Relaxed structures: amorphous Ta59Al18Zr18Si5 oxide

A learned potential made each cell by melting and quenching, and DFT then relaxed it at 0 K.

A cell of the glass, with its volume free (Al6O68SiTa18Zr6), relaxed in r2SCAN+rVV10:
99
Lattice="10.9811 0 0 0 10.9811 0 0 0 10.9811" pbc="T T T"
O 10.778 2.914 0.149
Ta 3.608 0.5 0.25
Zr 6.669 3.627 0.602
O 3.528 2.495 0.674
O 5.309 0.066 0.909
O 8.623 4.313 0.949
Ta 4.912 6.667 0.934
O 1.373 7.968 0.891
Zr 8.782 6.363 1.021
O 6.844 6.469 1.192
O 1.757 4.101 1.39
O 9.553 8.441 1.462
O 9.549 0.574 1.687
O 2.604 10.93 1.699
O 4.887 8.33 1.782
Zr 9.726 2.629 1.861
O 7.688 2.377 2.115
O 4.042 5.556 2.069
Al 5.637 9.86 2.149
O 5.516 3.375 2.344
O 10.371 6.207 2.399
O 7.346 9.789 2.427
Ta 0.341 8.049 2.474
Zr 3.408 3.597 2.554
Ta 9.139 10.012 2.631
O 0.505 9.908 2.821
Al 1.756 0.252 3.167
O 10.542 3.799 3.282
O 0.413 1.468 3.407
O 3.083 1.757 3.456
O 7.494 4.848 3.743
O 4.925 10.247 3.707
Ta 6.923 3.051 3.778
O 1.212 7.095 3.816
O 9.814 8.479 3.942
O 2.131 4.61 3.951
Ta 0.14 5.377 4.057
Al 4.224 0.77 4.379
O 8.695 2.309 4.39
O 2.685 10.399 4.541
O 9.181 10.791 4.503
O 5.67 1.824 4.635
O 4.575 4.137 4.827
O 3.809 6.95 4.783
Ta 10.341 1.523 4.934
Ta 4.148 8.806 5.013
O 9.624 5.684 5.149
Ta 3.17 5.251 5.46
Ta 7.702 5.401 5.679
O 6.417 6.608 5.704
Ta 9.826 9.293 5.733
O 0.344 10.972 5.744
O 6.85 3.667 5.868
O 1.152 5.447 5.909
O 5.706 9.021 5.872
O 3.888 1.07 6.14
O 0.087 2.788 6.107
O 8.435 8.242 6.202
Ta 4.978 2.805 6.437
O 0.362 8.252 6.45
O 2.958 3.524 6.556
O 3.163 8.939 6.594
Zr 2.224 10.747 6.6
Al 1.413 3.037 7.253
O 9.344 10.414 7.298
O 6.196 1.698 7.444
O 2.994 6.084 7.357
Ta 1.064 6.768 7.356
Zr 6.778 8.192 7.487
O 8.036 5.897 7.592
O 1.801 1.405 7.695
O 5.037 4.147 7.817
O 10.58 5.855 7.995
O 5.533 6.907 8.342
O 6.099 9.957 8.326
O 1.424 10.044 8.445
Si 9.139 5.483 8.702
O 0.775 3.429 8.874
O 8.311 8.566 8.918
Al 0.958 0.66 9.03
Ta 6.139 0.725 9.04
O 8.974 3.905 8.962
Ta 4.397 5.572 8.995
O 10.254 1.108 9.084
O 1.496 7.343 9.105
Ta 9.216 10.153 9.166
O 4.326 0.903 9.409
Al 10.185 2.813 9.454
O 2.937 4.419 9.72
O 7.848 0.134 9.926
O 9.153 6.309 10.092
Ta 1.534 8.855 10.171
O 6.558 2.292 10.258
O 10.774 9.682 10.284
O 1.796 1.281 10.415
O 3.833 6.928 10.384
O 3.129 9.741 10.425
O 5.507 5.031 10.53
Ta 1.88 3.261 10.723

A cell of the glass, with its volume free (Al5O69Si2Ta19Zr5), relaxed in r2SCAN+rVV10:
100
Lattice="10.8873 0 0 0 10.8873 0 0 0 10.8873" pbc="T T T"
O 10.572 5.676 0.013
Zr 6.735 1.677 0.2
O 4.778 0.606 0.353
Zr 6.992 9.216 0.63
Ta 10.478 9.902 0.658
O 0.489 3.007 0.823
O 1.976 5.395 0.842
Ta 0.91 7.021 1.062
O 7.809 7.208 1.058
O 7.846 2.755 1.286
O 2.678 1.506 1.422
O 0.193 0.59 1.492
O 8.909 9.748 1.57
O 6.611 0.102 1.778
Si 1.124 1.872 1.781
O 0.985 9.022 1.828
O 5.14 2.592 2.122
Zr 4.585 0.556 2.411
O 5.938 5.786 2.4
O 10.495 6.882 2.419
Si 7.084 6.951 2.51
O 6.595 8.517 2.669
O 3.547 9.72 2.756
Al 8.233 2.717 2.961
O 3.382 4.74 3.039
Ta 5.196 4.167 3.103
O 2.189 7.124 3.103
O 8.644 1.055 3.258
O 1.058 2.437 3.319
O 9.517 3.694 3.568
O 8.107 6.435 3.641
Ta 2.018 9.078 3.577
Ta 7.751 10.363 3.601
O 6.905 3.428 3.931
O 8.924 8.859 4.004
O 5.813 10.739 3.968
Ta 9.797 7.22 4.166
O 1.482 10.87 4.153
O 0.444 5.535 4.333
O 3.822 1.318 4.444
Ta 2.521 5.692 4.468
Ta 0.009 3.691 4.755
O 0.415 8.412 4.771
Ta 1.974 1.595 5.004
O 4.796 4.081 4.998
O 2.052 3.752 5.152
O 3.895 6.612 5.264
Al 5.111 0.474 5.408
O 2.713 8.806 5.447
O 7.875 10.773 5.407
O 0.194 1.981 5.753
Ta 6.396 3.721 5.948
O 7.306 5.349 5.996
O 6.027 1.74 6.149
O 9.482 6.74 6.052
O 6.092 7.907 6.062
Al 4.324 8.177 6.199
O 1.524 6.533 6.312
O 8.18 2.812 6.487
O 10.344 4.26 6.542
O 4.541 10.105 6.471
Al 7.668 1.059 6.667
Ta 1.04 8.704 6.706
O 2.311 1.074 6.837
Ta 7.55 7.099 6.817
O 10.796 10.165 6.79
Ta 0.153 5.901 7.437
O 8.468 8.683 7.438
Al 3.443 10.798 7.635
O 5.741 4.103 7.7
O 9.228 1.047 7.843
O 3.975 7.798 7.944
O 6.971 10.884 7.915
O 2.112 9.685 7.969
Zr 0.496 0.739 8.145
Ta 9.212 3.248 8.12
O 0.067 7.7 8.068
O 7.108 6.467 8.526
O 9.394 5.166 8.599
O 4.254 0.985 8.711
O 1.273 5.188 8.732
Ta 8.45 10.12 8.679
O 10.866 2.714 8.894
O 7.746 2.987 9.257
Ta 6.096 4.538 9.515
O 1.835 0.794 9.738
O 10.291 10.493 9.67
Ta 4.018 7.495 9.769
O 8.158 8.571 9.911
O 2.732 3.387 10.037
O 4.667 5.744 9.965
Zr 8.751 6.563 10.2
O 7.643 0.02 10.347
Ta 3.43 1.627 10.258
O 5.306 3.022 10.32
Ta 1.13 4.294 10.478
O 5.272 8.579 10.589
O 7.456 5.106 10.652
O 2.421 7.715 10.696
O 10.561 8.065 10.84

A cell of the glass, with its volume free (Al6O70Si2Ta18Zr6), relaxed in r2SCAN+rVV10:
102
Lattice="11.07 0 0 0 11.07 0 0 0 11.07" pbc="T T T"
O 10.693 7.757 0.07
Ta 10.859 0.686 0.214
O 3.332 8.692 0.412
O 0.59 4.96 0.629
O 6.108 1.897 0.886
Al 6.776 5.998 0.86
O 0.594 9.983 1.026
O 2.886 5.697 1.293
Ta 9.685 4.599 1.431
O 5.476 7.014 1.369
O 9.109 9.219 1.407
O 6.808 10.305 1.422
O 3.162 0.342 1.521
Ta 4.129 2.061 1.496
Al 6.959 3.42 1.463
O 8.677 2.804 1.747
Ta 2.315 9.766 1.728
O 1.57 7.705 1.824
O 0.043 1.174 2.023
O 2.73 3.126 2.027
O 7.794 5.061 1.972
Al 1.612 4.502 2.144
O 9.987 6.336 2.109
Ta 3.823 7.11 2.18
Zr 10.681 8.166 2.326
O 5.417 3.623 2.435
O 10.965 3.677 2.604
Ta 7.74 10.019 2.96
O 3.513 8.903 3.077
O 8.744 0.458 3.277
Ta 9.92 2.047 3.296
O 4.666 1.434 3.381
O 1.154 9.718 3.481
O 8.607 8.359 3.617
O 1.573 5.377 3.731
O 4.354 6.43 3.771
O 6.398 10.254 4.214
O 8.909 3.215 4.34
Ta 5.269 3.261 4.351
O 10.723 7.385 4.393
Al 5.11 0.27 4.642
O 10.837 1.336 4.876
O 3.847 4.209 4.917
O 6.663 4.26 4.902
Ta 2.331 9.319 4.925
Si 9.178 7.645 4.996
O 2.454 7.489 5.231
Ta 0.696 5.88 5.346
Al 3.576 5.972 5.291
O 3.762 10.45 5.269
O 8.475 6.297 5.474
O 5.706 1.681 5.622
O 10.617 4.529 5.651
Zr 8.492 4.321 5.979
O 9.122 8.865 6.051
O 1.311 9.847 6.438
O 2.197 5.389 6.52
O 8.569 2.002 6.597
Ta 10.254 1.283 6.686
O 4.487 6.398 6.803
O 10.991 6.966 6.818
O 6.825 3.634 7.349
O 6.81 8.362 7.269
O 7.24 10.991 7.284
Ta 6.595 1.726 7.472
O 3.902 3.404 7.506
O 9.948 10.753 7.622
Ta 8.296 9.481 7.659
O 0.078 2.437 7.762
O 2.217 0.905 7.984
O 9.278 4.193 8.065
Ta 5.88 6.899 8.122
Ta 3.327 5.151 8.173
O 4.96 1.277 8.289
Ta 1.605 10.109 8.348
Si 10.905 7.282 8.358
O 7.49 6.067 8.473
O 9.482 8.045 8.738
Ta 3.312 2.155 8.784
O 0.964 8.332 8.847
O 3.284 9.608 8.813
O 5.078 5.223 8.931
O 2.077 3.828 9.075
Zr 7.564 4.204 9.246
O 7.317 2.012 9.306
Zr 10.947 3.872 9.252
O 0.137 5.965 9.266
O 2.763 6.409 9.47
O 5.368 7.872 9.584
O 7.934 9.71 9.648
O 0.667 10.877 9.781
Al 4.386 9.197 10.113
O 5.304 10.621 10.355
O 0.102 2.383 10.586
O 9.284 4.38 10.622
O 3.705 2.172 10.666
Ta 8.958 8.44 10.729
Zr 6.935 0.427 10.779
Zr 1.445 6.661 10.944
O 9.077 0.45 11.061
O 6.553 4.452 11.052
O 7.845 7.067 11.058

A cell of the glass, with its volume free (Al5O69SiTa19Zr6), relaxed in r2SCAN+rVV10:
100
Lattice="10.9492 0 0 0 10.9492 0 0 0 10.9492" pbc="T T T"
O 9.75 2.823 0.04
O 6.01 4.129 0.023
Al 2.119 9.689 0.336
O 5.683 6.91 0.43
O 9.409 7.903 0.371
O 7.192 2.097 0.517
O 0.274 5.43 0.472
Ta 7.579 7.472 0.498
O 3.687 3.585 0.596
Ta 7.279 0.091 0.769
Ta 4.526 5.523 0.792
O 9.117 0.214 0.85
O 0.574 10.285 1.094
O 4.317 1.36 1.293
O 0.859 2.206 1.265
O 2.962 6.369 1.371
O 8.723 4.601 1.484
O 3.394 9.711 1.547
Ta 10.665 3.913 1.655
Ta 2.692 2.516 1.893
O 0.737 7.996 2.126
O 1.686 4.182 2.245
O 7.463 7.224 2.285
O 6.266 10.815 2.311
Ta 1.374 6.293 2.523
O 5.16 5.055 2.577
Ta 10.685 9.688 2.832
Ta 4.36 10.666 2.83
O 10.674 5.458 2.939
O 2.633 0.908 2.95
O 9.843 3.032 3.198
O 9.037 8.94 3.178
O 10.501 0.503 3.442
O 3.899 3.041 3.374
O 6.75 3.104 3.421
Si 5.35 3.859 3.679
O 4.738 9.111 3.87
Al 8.317 3.714 3.955
Ta 8.252 7.25 4.104
O 7.987 5.413 4.192
O 2.112 6.234 4.222
O 0.691 9.278 4.386
O 4.503 0.717 4.575
O 1.585 3.237 4.688
Zr 10.785 1.912 4.887
O 9.855 7.212 5.011
Ta 3.161 1.94 5.062
O 1.66 0.79 5.224
O 5.029 3.878 5.278
Al 1.748 4.93 5.314
O 4.766 6.527 5.296
O 7.086 7.99 5.393
O 8.939 2.983 5.496
Ta 4.6 8.328 5.637
O 3.011 9.367 5.801
O 10.323 0.165 6.148
Ta 1.26 9.913 6.103
Al 4.606 5.166 6.406
O 0.405 5.278 6.364
O 2.89 4.772 6.688
O 3.181 2.083 6.917
O 0.133 2.752 6.891
O 8.586 5.342 6.944
Zr 10.402 6.984 6.916
O 5.62 9.239 6.939
Al 7.37 8.751 7.027
O 9.133 8.897 7.007
O 0.827 8.41 7.152
Ta 9.329 3.414 7.404
O 3.698 7.427 7.399
O 1.536 0.045 7.691
O 5.823 5.264 7.687
Ta 9.307 10.752 7.748
O 8.822 1.66 7.942
Zr 1.322 4.167 8.117
O 7.458 10.319 8.098
Ta 7.447 5.806 8.372
O 6.981 7.669 8.447
O 4.158 10.84 8.46
Ta 2.746 1.114 8.621
O 10.392 4.314 8.716
O 1.358 6.181 8.823
O 9.6 6.89 8.772
O 7.899 3.842 8.927
Ta 3.058 7.245 9.105
Zr 5.607 9.722 9.073
O 4.309 2.357 9.259
O 1.547 2.551 9.307
O 10.295 10.656 9.3
O 3.863 5.734 9.831
O 4.185 8.577 9.891
O 5.931 0.471 10.321
Zr 10.902 7.028 10.279
O 1.64 8.284 10.27
O 2.078 0.278 10.354
O 7.835 5.818 10.37
Zr 10.924 0.895 10.841
Ta 5.183 2.344 10.826
Ta 8.034 3.803 10.908
O 7.033 9.274 10.907

A cell of the glass, with its volume free (Al6O68Si2Ta18Zr5), relaxed in r2SCAN+rVV10:
99
Lattice="11.0602 0 0 0 11.0602 0 0 0 11.0602" pbc="T T T"
O 2.57 4.937 0.237
O 5.414 6.245 0.296
O 9.942 1.899 0.798
Ta 2.817 3.22 0.84
Zr 1.348 6.495 0.794
O 7.2 10.412 0.792
O 7.034 2.036 0.858
O 10.89 10.358 0.892
Si 5.992 9.377 1.034
Ta 0.529 1.098 1.118
Zr 8.615 3.405 1.059
O 4.463 10.021 1.234
O 8.052 6.804 1.276
O 10.547 7.088 1.347
O 2.627 0.579 1.376
O 4.421 3.139 1.824
O 6.812 4.393 1.807
Ta 6.231 6.247 2.016
O 1.515 2.744 2.146
O 9.659 4.764 2.061
O 6.097 8.211 2.158
Ta 6.114 2.496 2.526
O 2.377 6.577 2.513
Al 3.776 0.098 2.721
Ta 9.396 6.534 2.828
O 5.406 0.848 2.917
O 0.02 0.876 3.074
O 8.231 2.46 3.081
O 4.912 5.886 3.354
O 7.648 6.066 3.661
O 9.427 8.318 3.676
O 3.243 9.769 3.652
O 3 1.31 3.871
Al 1.796 2.691 3.949
Ta 9.668 1.664 4.04
O 11.043 3.274 4.018
O 2.512 4.306 4.048
Ta 3.184 5.98 4.147
O 8.587 0.071 4.215
O 10.656 5.995 4.211
O 6.03 3.472 4.258
Si 10.514 4.553 4.882
O 2.044 7.335 5.017
Ta 8.853 9.479 5.005
O 8.939 4.233 5.066
Ta 7.111 4.675 5.218
O 4.633 7.974 5.215
Ta 3.002 8.92 5.272
Al 2.755 0.75 5.511
O 1.751 2.203 5.734
O 7.287 8.896 5.727
O 1.638 10.414 5.744
O 9.999 1.764 5.883
O 3.824 5.368 6.147
O 6.576 6.185 6.166
Al 6.033 7.812 6.242
O 4.141 10.858 6.188
O 0.166 4.373 6.323
O 10.08 9.799 6.331
Al 0.314 2.495 6.747
O 7.107 3.728 6.873
Al 0.471 10.43 7.06
O 3.032 8.783 7.28
O 0.724 0.979 7.753
O 0.16 7.032 7.76
Ta 3.738 4.935 7.922
O 5.594 8.333 7.89
Ta 4.55 10.181 7.977
O 3.112 3.183 8.146
O 9.171 4.941 8.093
Ta 11.032 5.249 8.246
O 1.969 5.558 8.323
O 0.512 3.26 8.419
O 0.664 9.501 8.546
O 6.185 10.898 8.473
O 3.293 0.52 8.639
Zr 1.969 7.745 8.639
Ta 7.419 4.253 8.701
O 5.544 4.889 8.782
O 3.868 6.695 8.99
Ta 1.845 1.961 9.108
O 7.422 2.507 9.284
O 7.436 6.498 9.293
Ta 5.671 7.111 9.609
O 9.238 0.017 9.673
O 3.724 9.434 9.67
O 9.639 8.366 10.076
Ta 10.599 9.945 10.109
Zr 7.186 0.622 10.214
O 10.967 5.632 10.183
O 1.337 0.297 10.315
O 3.393 2.131 10.446
O 8.387 4.558 10.503
O 5.221 0.648 10.608
O 1.63 7.944 10.612
O 6.008 8.63 10.61
Zr 9.14 6.532 10.661
Ta 3.539 11.045 10.737
O 1.104 2.616 10.836

A cell of the glass, with its volume free (Al6O68SiTa18Zr6), relaxed in r2SCAN+rVV10:
99
Lattice="10.8808 0 0 0 10.8808 0 0 0 10.8808" pbc="T T T"
O 2.77 6.367 0.033
O 4.95 8.16 0.076
O 2.676 9.729 0.142
O 1.523 1.259 0.313
Al 4.625 6.441 0.261
O 8.945 1.208 0.427
O 6.641 6.394 0.416
O 8.35 4.004 0.799
Ta 4.447 9.926 0.808
O 3.525 3.43 0.914
Ta 0.957 6.787 0.87
O 10.587 8.383 0.897
Ta 5.467 2.557 0.966
Ta 1.525 2.957 1.011
O 10.254 5.703 0.976
O 4.5 0.926 1.261
Zr 0.85 10.09 1.303
O 10.689 3.059 1.892
O 4.704 6.073 2.035
O 7.227 8.321 2.012
O 1.824 5.255 2.059
O 1.741 8.075 2.136
O 6.899 1.9 2.155
Al 6.532 6.646 2.298
Zr 9.056 1.399 2.371
O 4.31 9.136 2.447
O 10.657 0.286 2.486
Ta 9.397 4.622 2.494
O 5.326 3.647 2.589
Ta 3.509 4.587 2.654
O 7.9 5.652 2.741
O 2.377 10.735 2.736
O 2.466 2.692 2.943
O 8.221 10.559 3.163
O 8.6 3.112 3.548
O 10.462 5.524 3.744
Ta 2.618 8.814 3.721
Ta 7.582 8.97 3.819
Ta 3.146 1.158 3.926
O 6.318 7.195 4.046
Ta 6.582 2.767 4.073
O 4.912 1.697 4.24
O 3.664 4.772 4.465
O 3.337 7.336 4.514
O 9.141 8.036 4.579
O 1.037 9.379 4.588
O 6.181 9.729 4.826
O 3.672 10.086 4.839
O 6.274 4.367 4.89
Al 10.02 6.54 5.055
Zr 5.028 6.161 5.169
O 7.356 1.628 5.413
O 2.221 1.39 5.46
Si 4.909 9.589 5.795
Zr 10.36 9.37 5.948
O 8.494 10.087 5.925
O 0.395 7.39 5.952
O 10.469 0.645 6.259
O 9.354 5.607 6.371
O 4.888 8.099 6.434
O 0.528 3.35 6.461
Al 0.986 1.7 6.626
Ta 8.542 0.951 6.79
O 4.76 10.65 6.99
O 8.86 2.882 7.09
O 5.358 5.724 7.093
Ta 10.1 4.26 7.388
O 5.421 2.506 7.503
Zr 1.14 7.526 7.797
O 7.082 0.184 8.026
O 1.037 5.421 7.978
Al 4.861 7.183 8.035
O 10.299 8.741 7.966
O 2.015 9.478 8.006
O 3.055 6.968 8.092
O 1.483 1.354 8.254
Ta 5.325 0.905 8.36
Zr 5.587 4.256 8.543
O 3.463 3.834 8.566
O 9.262 0.922 8.654
O 6.293 7.981 8.8
O 7.442 4.912 8.871
Ta 2.531 5.236 9.207
O 9.921 4.436 9.308
Ta 1.948 10.789 9.296
O 3.89 0.405 9.502
O 4.648 5.914 9.459
O 0.643 7.27 9.849
Ta 7.996 0.445 9.947
Al 10.119 8.573 9.9
O 6.359 1.577 10.043
O 8.76 7.193 10.098
O 8.554 9.497 10.13
O 0.31 10.128 10.119
Ta 8.566 5.244 10.312
O 1.402 4.14 10.431
Ta 6.996 8.22 10.481
O 5.669 3.879 10.566
O 6.346 10.104 10.847
